Relaxed structures from a DFT study of the aqueous cleavage of the Si-O bond of Si(OSi(OH)3)F2-OSi(OH)3 (a cluster model of SiO2) by HF with H3O⁺; 3 further explicit waters, its parts already together

They can include metastable forms and fragments. Learned potentials proposed many of the starting structures.

The reactants' complex (3 F, 16 H, 12 O and 3 Si atoms, charge +1, singlet), relaxed in B3LYP-D4 in a continuum of water:
34
pbc="F F F"
O -1.169 -0.714 4.097
Si -0.96 -0.37 2.521
O -0.699 -1.703 1.61
O -2.208 0.507 1.98
O 0.441 0.48 2.491
Si 1.72 1.132 1.807
F 2.882 1.288 2.881
F 1.378 2.634 1.365
O 2.261 0.339 0.534
Si 2.138 -0.935 -0.497
O 1.572 -2.247 0.26
O 3.654 -1.17 -1.027
O 1.099 -0.533 -1.7
F -2.045 1.397 -0.473
O -0.308 2.995 -0.947
O -1.501 -0.676 -1.701
O 1.246 1.941 -2.753
O -2.454 -2.611 -0.216
H -1.914 -1.268 4.374
H -1.415 -2.062 1.025
H -2.186 0.862 1.053
H 0.736 -2.146 0.782
H 3.829 -1.81 -1.733
H 1.214 0.343 -2.156
H -1.078 2.287 -0.723
H -1.763 0.189 -1.202
H 0.301 2.608 -1.665
H 0.237 3.119 -0.146
H -0.489 -0.717 -1.687
H -1.867 -1.457 -1.174
H 2.138 2.328 -2.751
H 0.919 2.041 -3.663
H -3.41 -2.546 -0.051
H -2.299 -3.522 -0.518

The products' complex (3 F, 16 H, 12 O and 3 Si atoms, charge +1, singlet), relaxed in B3LYP-D4 in a continuum of water:
34
pbc="F F F"
O -0.56 -2.454 -0.198
Si -0.905 -1.921 1.289
O -1.094 -3.278 2.161
O 0.268 -0.977 1.924
O -2.295 -1.042 1.296
Si -3.48 -0.263 0.594
F -4.86 -0.92 1.041
F -3.488 -0.355 -0.988
O -1.135 1.1 -0.363
Si -0.43 1.02 -1.809
O -1.402 1.503 -3.021
O -0.085 -0.56 -2.16
O 0.963 1.887 -1.709
F -3.6 1.248 1.049
O 2.531 -1.444 -1.587
O 0.079 1.668 1.932
O 2.456 1.916 0.607
O 2.641 -0.645 0.817
H -0.395 -1.807 -0.919
H -1.228 -3.217 3.119
H 0.116 0.001 2.054
H -1.768 2.4 -3.019
H -0.375 -0.929 -3.01
H 1.517 1.986 -2.5
H -0.687 1.432 0.459
H 2.658 0.376 0.751
H 2.57 -2.411 -1.663
H 1.764 -0.873 1.255
H 0.984 1.969 1.688
H -0.258 2.269 2.613
H 3.238 2.489 0.614
H 2.019 2.031 -0.271
H 2.608 -1.008 -0.156
H 1.632 -1.192 -1.891

An intermediate (3 F, 16 H, 12 O and 3 Si atoms, charge +1, singlet), relaxed in B3LYP-D4 in a continuum of water:
34
pbc="F F F"
O -0.108 0.33 -3.1
Si -0.728 -0.956 -2.28
O -2.157 -0.588 -1.551
O -0.904 -2.148 -3.37
O 0.303 -1.242 -1.103
Si 1.28 -1.631 0.152
F 0.293 -2.94 0.618
F 2.512 -2.666 -0.078
O 1.065 -0.907 1.617
Si 1.02 0.573 2.283
O 0.68 0.473 3.871
O 2.425 1.378 2.058
O -0.247 1.406 1.647
F 2.395 -0.344 -0.326
O -2.356 0.004 0.998
O 1.703 1.655 -1.785
O -1.892 -2.229 2.082
O 0.405 3.257 -0.225
H -0.495 0.644 -3.932
H -2.96 -0.444 -2.077
H -1.388 -2.956 -3.139
H 1.225 -0.091 4.441
H 2.933 1.144 1.264
H -0.058 2.119 0.984
H -1.122 -2.59 1.588
H -2.311 -0.171 0.008
H -1.566 0.593 1.238
H 0.945 3.983 0.13
H 1.008 1.226 -2.384
H 2.048 0.912 -1.203
H -2.205 -0.921 1.462
H -2.608 -2.873 1.964
H -0.347 3.683 -0.67
H 1.213 2.318 -1.18

An intermediate (3 F, 16 H, 12 O and 3 Si atoms, charge +1, singlet), relaxed in B3LYP-D4 in a continuum of water:
34
pbc="F F F"
O -2.23 -1.074 0.697
Si -2.504 0.446 1.28
O -2.816 1.437 0.04
O -3.843 0.525 2.205
O -1.217 0.888 2.17
Si 0.322 1.288 2.451
F 0.061 2.172 3.816
F 1.275 0.229 3.221
O 0.886 0.275 0.852
Si 1.3 -1.335 0.706
O 1.135 -1.731 -0.866
O 0.149 -2.098 1.573
O 2.819 -1.647 1.163
F 0.954 2.538 1.648
O -1.298 1.122 -2.222
O 1.207 1.572 -1.336
O -1.355 -1.37 -1.79
O 2.639 -0.385 -2.609
H -1.528 -1.603 1.143
H -2.289 1.382 -0.793
H -3.825 0.149 3.098
H 1.743 -1.321 -1.545
H 0.271 -3.011 1.875
H 3.132 -1.39 2.045
H 1.6 2.456 -1.257
H -0.375 1.414 -2.004
H -1.531 1.51 -3.08
H -1.332 -0.375 -2.092
H 1.006 0.848 0.005
H 1.824 1.031 -1.887
H -0.407 -1.598 -1.541
H -1.848 -1.347 -0.912
H 2.47 -0.552 -3.551
H 3.603 -0.444 -2.504
